Relaxed structures: amorphous Ge9S50Te41

A learned potential made each cell by melting and quenching, and DFT then relaxed it at 0 K.

A cell of the glass, with its volume free (Ge9S50Te41), relaxed in r2SCAN+rVV10:
100
Lattice="14.5187 0 0 0 14.5187 0 0 0 14.5187" pbc="T T T"
Te 6.365 2.313 0.046
S 13.268 2.741 0.197
Ge 9.155 5.157 0.17
S 12.239 9.056 0.382
S 2.112 13.228 0.686
Ge 11.738 4.071 1.121
Te 4.123 6.799 1.175
Te 10.075 9.918 1.23
S 9.627 3.306 1.306
S 7.877 6.595 1.333
S 1.841 4.114 1.638
Te 11.702 13.687 1.612
Te 2.078 8.461 1.754
Te 6.079 14.161 2
Ge 14.356 3.179 2.113
S 5.187 3.697 2.128
Te 4.873 11.643 2.474
S 8.289 13.401 2.679
Te 9.447 7.755 2.792
Te 2.915 2.326 2.878
S 12.862 4.604 2.986
S 11.803 1.005 3.221
S 0.532 1.547 3.406
Te 5.564 7.804 3.423
S 1.138 11.56 3.658
Te 6.57 2.792 3.919
S 10.044 1.591 3.996
S 3.688 9.049 4.164
S 12.215 11.522 4.592
Te 1.506 5.866 4.716
Te 8.301 4.704 4.845
S 10.977 9.885 4.832
Te 3.393 12.123 4.814
S 3.256 14.437 4.895
Te 8.552 14.311 4.968
Te 3.5 4.189 5.314
Ge 14.301 10.884 5.265
S 14.239 8.678 5.587
Te 6.759 11.924 5.837
S 11.27 6.628 6.073
Te 7.314 8.505 6.158
Ge 12.13 8.646 6.321
S 12.854 0.907 6.39
Te 3.165 7.544 6.491
S 14.273 4.097 7.075
Te 7.127 5.804 7.072
Te 1.964 2.458 7.205
S 0.346 11.925 7.167
S 9.812 0.036 7.349
S 11.747 13.999 7.342
Te 4.005 0.328 7.574
S 3.918 9.868 7.613
Ge 12.753 2.697 7.798
S 10.711 3.609 7.807
Ge 11.242 5.775 8.2
S 6.911 12.69 8.151
S 11.956 9.632 8.311
Te 6.108 9.305 8.665
Ge 13.938 10.575 8.732
Te 2.351 6.247 8.921
Te 9.138 12.177 8.979
S 7.403 1.548 9.096
Te 0.668 0.682 9.311
S 9.646 6.918 9.276
Te 13.526 6.022 9.41
S 0.944 9.055 9.398
Te 3.731 3.942 9.531
S 5.899 7.271 9.615
S 13.119 1.82 9.85
S 7.761 3.396 9.843
Te 2.752 10.497 10.07
Te 5.129 1.11 10.154
S 13.52 12.134 10.294
S 8.738 10.188 10.375
S 12.697 7.61 11.129
S 4.642 13.397 11.227
Te 10.547 6.639 11.511
Te 1.972 1.65 11.56
S 4.708 4.85 11.669
Te 11.813 11.408 11.845
Ge 8.634 2.964 11.918
S 10.843 2.797 12.174
Te 1.84 6.95 12.185
Te 11.149 0.356 12.285
Te 7.944 11.446 12.316
S 0.715 14.121 12.406
S 1.762 10.396 12.457
S 7.581 1.173 12.634
S 7.992 4.968 12.798
S 3.105 4.903 12.883
Te 4.807 8.511 12.863
S 5.233 13.483 13.136
S 3.438 10.399 13.572
Te 7.303 9.406 13.993
Te 13.183 11.152 14.253
S 0.505 14.238 14.405
S 10.134 14.275 14.387
Te 3.82 0.502 14.511
S 11.248 5.938 14.484
Te 0.391 7.031 14.508

A cell of the glass, with its volume free (Ge9S50Te41), relaxed in r2SCAN+rVV10:
100
Lattice="14.6411 0 0 0 14.6411 0 0 0 14.6411" pbc="T T T"
Te 9.625 9.174 0.043
S 6.039 10.673 0.009
S 0.231 10.227 0.241
Te 13.018 2.196 0.318
S 1.847 2.296 0.366
S 14.157 4.987 0.382
S 9.833 12.45 0.61
S 6.5 14.05 0.695
S 12.3 5.762 0.752
S 11.722 9.227 1.05
S 1.444 0.699 1.596
S 9.057 1.364 1.565
Te 1.111 6.774 1.679
Ge 8.476 13.813 1.785
S 2.645 12.186 1.919
S 7.934 5.241 2.062
Ge 1.445 10.328 2.144
S 11.823 5.046 2.593
S 2.719 8.599 2.597
Te 13.059 12.229 2.677
S 10.553 1.525 2.921
Te 6.088 3.909 2.902
S 9.721 7.652 3.127
S 11.372 8.775 3.185
S 4.611 14.543 3.409
S 1.55 1.288 3.547
Te 7.83 9.172 3.462
S 14.345 10.385 3.597
Ge 3.743 12.605 3.813
S 8.534 13.298 3.867
Te 13.313 6.514 4.05
Te 13.999 2.309 4.061
Te 0.843 4.71 4.166
S 5.173 10.925 4.431
Te 13.521 13.894 4.815
Te 9.505 1.015 5.088
Te 5.67 5.283 5.229
S 2.405 12.551 5.617
Te 4.965 1.194 5.71
Te 9.482 5.355 5.871
Te 0.566 8.224 5.936
S 6.056 12.038 5.894
Te 7.503 8.316 6.048
Te 11.055 3.141 6.352
S 11.47 9.137 6.422
Te 11.299 13.807 6.418
S 7.361 4.371 6.684
Ge 3.172 14.313 6.772
S 2.237 6.788 6.928
S 1.329 0.959 6.982
Te 1.728 4.387 7.177
Te 9.406 9.842 7.389
Te 12.624 7.253 7.673
Ge 4.95 11.611 7.821
S 3.909 9.619 8.036
Te 12.976 11.42 8.235
Te 5.203 2.241 8.48
S 14.5 4.213 8.55
S 9.034 0.566 8.68
S 3.802 13.34 8.72
Te 0.208 0.661 9.131
Te 6.71 0.057 9.195
S 10.675 6.972 9.2
S 6.737 7.479 9.21
S 6.608 11.189 9.306
Ge 5.465 9.294 9.617
Te 0.365 12.621 9.69
Te 10.825 12.12 9.751
Te 3.242 6.089 9.885
Te 9.595 3.783 10.128
S 10.032 1.395 10.27
Te 1.082 7.843 10.269
Te 1.421 3.809 10.845
S 7.638 7.235 11.09
S 11.465 7.313 11.069
Te 7.077 3.883 11.21
S 12.426 9.139 11.209
S 4.45 9.225 11.609
S 11.207 10.648 11.736
S 14.389 2.151 11.782
S 8.008 9.162 11.766
Te 4.664 0.958 12.178
S 8.048 12.478 12.153
Te 3.796 4.735 12.345
Te 14.6 6.517 12.423
Te 13.324 13.622 12.537
S 4.498 13.216 12.585
S 12.697 2.888 12.659
Ge 6.164 9.13 13.061
Te 1.709 10.942 13.154
Te 1.315 13.669 13.234
Te 9.838 13.793 13.238
S 7.469 3.927 13.621
Ge 6.4 12.648 13.631
Te 2.232 7.146 13.755
S 9.513 6.824 13.909
S 5.803 7.325 14.387
Te 4.265 2.223 14.606
Ge 7.589 5.95 14.586
S 12.349 14.505 14.625

A cell of the glass, with its volume free (Ge9S50Te41), relaxed in r2SCAN+rVV10:
100
Lattice="14.4132 0 0 0 14.4132 0 0 0 14.4132" pbc="T T T"
Te 4.797 8.752 0.263
S 12.425 7.756 0.422
S 11.127 11.646 0.413
Te 0.683 12.327 0.614
S 13.167 2.72 0.905
S 7.828 7.285 0.904
Te 9.664 9.736 0.884
S 9.707 1.715 1.01
Te 5.691 0.256 1.11
Te 11.234 4.032 1.103
Te 1.258 5.507 1.415
S 3.712 5.086 1.506
S 6.673 3.695 1.607
S 12.712 6.218 1.709
S 7.791 11.055 1.93
Ge 1.562 1.04 1.961
S 14.206 14.081 2.015
S 11.423 12.437 2.239
S 9.065 6.456 2.343
Te 1.373 10.379 2.372
Ge 8.195 2.208 2.484
S 6.862 9.631 3.014
S 3.807 10.727 3.026
S 7.063 0.345 3.064
S 3.233 14.384 3.103
Ge 7.525 5.025 3.185
S 0.985 2.791 3.298
Te 12.717 10.442 3.385
Ge 4.094 5.167 3.682
S 5.993 6.324 4.142
S 8.67 3.493 4.312
S 10.383 10.002 4.298
S 11.031 1.054 4.547
S 4.525 3.148 4.554
S 2.4 6.265 4.65
S 3.852 9.659 4.716
S 13.324 12.447 4.794
Ge 2.459 2.437 4.938
S 2.562 0.195 5.048
S 13.418 8.725 5.212
S 12.916 4.333 5.331
Te 7.636 9.501 5.329
S 10.205 6.711 5.724
S 9.688 0.204 5.811
Ge 11.326 8.691 5.917
Ge 12.075 2.379 6.075
Te 6.933 12.063 6.191
Te 2.963 11.278 6.409
S 12.775 11.866 6.6
Ge 2.414 5.35 6.677
S 13.648 0.951 6.786
S 1.584 3.296 6.791
Ge 11.487 5.207 6.806
Te 10.245 12.136 6.765
S 5.313 0.325 7.393
S 10.587 3.249 7.507
S 4.478 5.259 7.493
Te 5.062 7.656 7.634
S 1.87 9.706 7.81
S 1.062 6.639 7.887
S 10.917 9.68 7.875
S 6.707 1.377 8.428
Te 5.616 10.763 8.393
S 12.174 6.304 8.627
Te 3.003 0.736 8.654
Te 0.555 12.558 8.749
Te 8.892 7.863 8.837
Te 10.169 13.928 9.005
Te 13.481 0.634 9.244
Te 14.193 5.089 9.238
Te 7.249 5.668 9.437
Te 3.396 8.76 9.665
Te 4.312 3.091 9.755
S 0.905 1.835 10.044
Te 7.725 10.019 10.102
S 14.035 9.64 10.411
Te 7.164 0.404 10.669
S 2.555 4.266 10.77
S 8.72 4.259 10.805
Te 2.331 12.783 10.782
Te 10.42 12.48 11.374
Te 11.978 9.559 11.619
Te 10.706 1.575 11.685
S 12.298 3.425 11.674
Te 1.42 10.22 11.952
Te 4.953 1.543 12.05
Te 0.784 6.589 12.221
Te 5.294 7.586 12.155
Te 5.748 12.054 12.388
Te 12.706 14.184 12.413
Te 5.084 4.822 12.533
Te 12.388 6.808 12.605
Te 14.204 2.482 13.016
S 9.13 9.507 13.032
Te 7.787 4.041 13.12
Te 8.767 6.736 13.11
Te 7.627 13.6 13.802
S 4.172 10.927 13.878
S 2.102 1.597 14.352
S 1.369 7.445 14.398

A cell of the glass, with its volume free (Ge9S50Te41), relaxed in r2SCAN+rVV10:
100
Lattice="14.4749 0 0 0 14.4749 0 0 0 14.4749" pbc="T T T"
S 8.086 1.172 0.052
Ge 0.255 2.088 0.185
S 3.623 8.237 0.279
Te 13.024 11.191 0.547
S 4.551 2.736 0.757
Te 8.464 3.375 0.895
S 1.065 4.026 0.917
Te 7.771 8.651 0.899
Te 9.87 14.182 1.116
Ge 3.476 10.24 1.267
S 12.033 4.614 1.415
S 10.282 5.541 1.619
S 0.305 7.335 1.593
S 6.917 6.627 1.783
S 13.479 1.207 1.863
S 6.577 13.373 1.887
Te 11.262 2.242 2.009
Ge 2.927 3.573 2.051
S 1.51 10.747 2.261
S 3.644 5.644 2.486
S 5.111 10.061 2.767
Te 12.002 12.636 2.755
Te 11.81 8.322 2.86
Te 9.512 11.526 2.858
S 3.507 13.45 3.127
Ge 0.901 8.809 3.17
S 8.268 2.954 3.288
Ge 5.35 12.218 3.348
S 2.86 2.208 3.836
S 10.093 9.359 4.063
Te 6.324 4.105 4.267
Ge 2.571 6.095 4.379
Te 7.229 6.795 4.358
S 13.636 8.932 4.53
S 0.632 4.993 4.591
S 2.584 8.277 4.571
S 0.5 14.05 4.794
Te 11.268 5.369 5.119
Ge 2.612 13.322 5.159
S 6.188 11.989 5.379
Ge 2.073 3.522 5.491
Te 8.208 13.394 5.465
S 11.22 14.411 5.5
S 2.437 11.332 6.014
Te 14.223 12.052 6.036
S 3.662 5.046 6.07
S 4.055 0.246 6.221
S 6.837 2.85 6.263
S 7.401 9.253 6.635
S 11.821 12.78 6.584
Te 12.569 3.485 6.676
Te 10.517 1.7 7.08
Te 10.591 7.053 7.142
Te 5.088 8.804 7.052
S 1.232 2.397 7.201
S 7.554 0.301 7.314
Te 7.811 6.866 7.472
Te 12.859 9.726 7.808
S 14.298 6.463 8.043
S 0.835 13.022 8.086
Te 3.17 1.247 8.185
Te 8.172 3.887 8.201
S 1.495 7.431 8.575
Te 4.419 10.595 8.987
Te 8.026 13.156 9.338
S 13.84 13.699 9.258
Te 0.804 9.731 9.47
Te 5.341 3.74 9.586
S 11.47 10.285 9.732
Te 13.478 5.367 10.068
Te 5.547 13.954 10.372
S 2.828 4.025 10.463
S 11.101 8.439 10.482
Te 9.663 5.151 10.719
Te 5.342 6.39 10.824
S 11.407 0.17 10.91
Te 9.103 1.195 10.93
S 7.877 9.91 11.04
Te 13.956 12.169 11.186
Te 5.468 9.695 11.452
Te 6.069 1.911 11.62
Te 13.378 7.639 11.645
S 8.381 11.797 11.569
S 1.841 12.725 11.573
S 2.244 9.616 11.659
Te 2.155 0.578 11.973
S 9.953 3.243 12.157
Te 7.763 6.525 12.199
S 2.798 3.545 12.395
S 1.064 6.426 12.689
S 13.561 2.642 12.868
Te 12.084 0.648 13.129
S 0.957 9.915 13.213
Te 4.776 4.572 13.628
Te 10.785 10.729 13.59
Ge 1.464 7.911 14.214
Te 6.156 12.167 14.295
S 1.762 0.457 14.372
Te 10.375 7.99 14.398
S 3.77 11.989 14.362

A cell of the glass, with its volume free (Ge9S50Te41), relaxed in r2SCAN+rVV10:
100
Lattice="14.4307 0 0 0 14.4307 0 0 0 14.4307" pbc="T T T"
S 10.379 13.15 0.145
S 4.435 7.128 0.176
S 11.281 8.194 0.356
S 13.86 11.162 0.359
S 1.603 14.293 0.803
Ge 0.62 9.381 0.932
Ge 11.03 0.564 1.154
S 14.236 3.993 1.182
S 6.384 14.293 1.235
S 2.746 9.895 1.504
Ge 7.604 1.688 1.622
Te 7.407 7.227 2.048
Te 3.287 6.165 2.136
S 1.001 2.911 2.341
S 14.282 7.831 2.374
Ge 12.139 8.477 2.411
Te 6.163 10.8 2.386
S 2.457 13.284 2.402
S 12.752 14.298 2.395
S 9.581 1.543 2.618
Te 9.672 5.672 2.62
S 6.661 3.187 3.074
S 4.693 2.739 3.229
S 11.875 10.567 3.187
Te 8.474 9.612 3.381
S 10.969 7.227 3.907
Te 12.841 1.718 4.028
Te 14.084 11.037 4.086
Te 2.085 0.289 4.323
Te 4.896 6.813 4.321
Te 1.57 4.364 4.375
S 13.907 5.479 4.495
Te 9.312 12.361 4.58
Te 5.458 12.071 4.73
S 7.34 13.696 4.734
Te 4.434 1.369 5.284
Te 2.598 8.328 5.413
S 2.873 10.637 5.388
S 11.444 0.64 5.678
Te 12.409 4.188 5.987
Te 13.846 9.011 6.088
S 6.51 3.487 6.355
Te 12.862 13.273 6.493
S 7.971 2.214 6.793
Te 9.115 10.61 6.761
Te 9.416 5.85 7.003
S 1.021 1.964 7.285
Te 6.935 7.119 7.36
S 3.203 7.741 7.625
Te 5.939 10.579 7.805
S 14.002 10.577 7.909
S 2.197 13.319 7.939
Te 14.284 3.958 8.048
S 3.725 4.302 8.206
S 13.555 6.872 8.186
Te 9.268 3.49 8.498
S 5.664 14.313 8.474
Ge 0.606 0.323 8.722
S 12.987 13.941 8.849
Te 10.218 11.997 8.928
Te 6.091 4.46 8.978
Te 3.296 10.192 8.958
Te 12.06 10.014 9.375
Ge 3.74 13.806 9.485
S 8.906 0.671 9.718
Te 0.831 7.274 9.739
Te 8.573 8.147 9.654
Te 2.287 4.69 10.09
Ge 6.781 0.746 10.226
Te 7.031 10.425 10.324
S 11.642 5.824 10.445
S 3.063 1.237 10.549
S 3.95 11.969 10.738
S 5.926 2.701 10.828
S 1.102 0.711 10.868
Te 3.922 8.462 11.053
S 0.89 11.3 11.509
S 10.58 4.512 11.616
S 10.229 8.98 11.618
Te 6.803 6.105 11.756
Te 13.227 6.929 12.034
S 6.275 13.903 12.063
Te 12.123 0.995 12.208
Te 9.777 14.03 12.234
S 14.318 4.622 12.429
Ge 2.256 9.822 12.536
Te 13.185 10.71 12.469
Te 9.232 5.746 13.16
Te 9.142 10.43 13.18
S 1.134 8.145 13.533
S 2.912 0.03 13.713
Ge 5.977 0.933 13.734
S 3.936 1.856 13.826
S 7.567 2.505 13.924
S 1.065 4.709 14.027
Te 7.007 8.967 14.023
Te 5.601 5.019 14.076
S 11.446 2.248 14.157
S 11.958 6.303 14.341
S 3.221 10.978 14.257

A cell of the glass, with its volume free (Ge9S50Te41), relaxed in r2SCAN+rVV10:
100
Lattice="14.3653 0 0 0 14.3653 0 0 0 14.3653" pbc="T T T"
S 10.798 2.275 0.077
Te 3.597 4.38 0.366
S 4.833 13.147 0.426
S 8.47 13.519 0.452
Te 6.221 9.981 0.594
Ge 11.716 7.583 0.739
S 9.589 8.344 0.659
Te 5.04 7.511 1.028
Ge 0.683 2.628 1.189
S 11.896 5.39 1.157
Te 2.339 8.193 1.368
Ge 9.243 11.633 1.413
S 1.478 4.703 1.519
Te 7.284 2.693 1.637
S 2.23 1.12 1.769
Te 7.926 5.433 1.751
S 13.016 8.799 2.097
Te 0.886 11.914 2.103
S 5.648 13.896 2.093
S 7.627 10.522 2.535
S 13.472 1.993 2.614
S 10.681 12.727 2.741
Te 3.309 10.891 3.028
Ge 0.892 0.915 3.595
Te 4.17 4.693 3.764
S 0.197 13.159 3.998
S 10.549 7.224 4.141
Ge 12.722 7.777 4.077
S 11.464 11.406 4.1
Te 4.053 13.381 4.13
Te 7.25 2.129 4.301
S 14.095 6.058 4.339
Te 6.669 5.517 4.754
Te 4.439 2.11 4.874
Te 6.15 8.352 4.878
Te 11.907 3.756 5.066
Te 2.003 7.098 5.11
Te 6.863 11.891 5.262
S 1.64 1.919 5.36
S 10.336 1.932 5.446
S 12.958 9.178 5.796
S 8.873 10.49 5.826
S 10.474 11.768 5.843
Te 0.954 9.591 5.952
Te 10.468 5.863 6.131
S 4.216 8.405 6.27
S 2.799 12.335 6.37
S 13.004 0.357 7.092
Ge 11.003 1.385 7.497
Te 3.231 5.075 7.504
Te 0.721 4.002 7.601
S 6.557 12.526 7.585
S 7.443 3.367 7.848
Te 7.394 0.491 7.867
S 12.931 12.951 8.052
Te 3.615 13.658 8.117
S 6.354 6.288 8.35
S 13.033 7.244 8.543
S 11.391 3.376 8.578
Te 8.952 8.665 8.61
S 9.667 14.323 8.606
S 1.528 0.385 8.924
Te 5.366 8.362 8.899
Te 4.474 3.134 9.245
S 10.333 10.654 9.223
Te 13.809 9.396 9.309
Te 2.629 7.848 9.519
Te 3.036 10.74 9.499
Te 14.333 5.566 9.745
Te 8.098 4.514 9.766
Te 0.224 13.045 9.95
S 11.694 9.908 10.517
Ge 10.969 2.933 10.732
S 8.992 7.762 10.877
Te 5.596 0.33 11.01
S 2.768 2.948 10.963
S 8.811 2.566 11.129
S 12.19 1.124 11.188
S 5.935 4.601 11.281
Te 7.008 12.378 11.425
S 5.759 8.171 11.452
S 11.623 4.793 11.809
S 7.613 8.915 11.852
Te 2.795 5.142 12.121
Te 3.61 10.991 12.183
Te 12.405 12.176 12.479
Te 9.188 13.593 12.53
S 6.086 3.401 12.778
S 0.014 10.923 12.845
Te 14.347 6.545 13.007
Te 1.729 12.864 12.982
S 12.452 8.05 13.06
Te 3.954 0.591 13.328
S 1.816 8.058 13.317
Ge 12.568 1.413 13.386
S 0.108 2.582 13.384
S 8.672 5.214 13.73
Ge 10.721 4.445 13.854
S 10.021 10.182 14.204
S 12.723 13.772 14.347
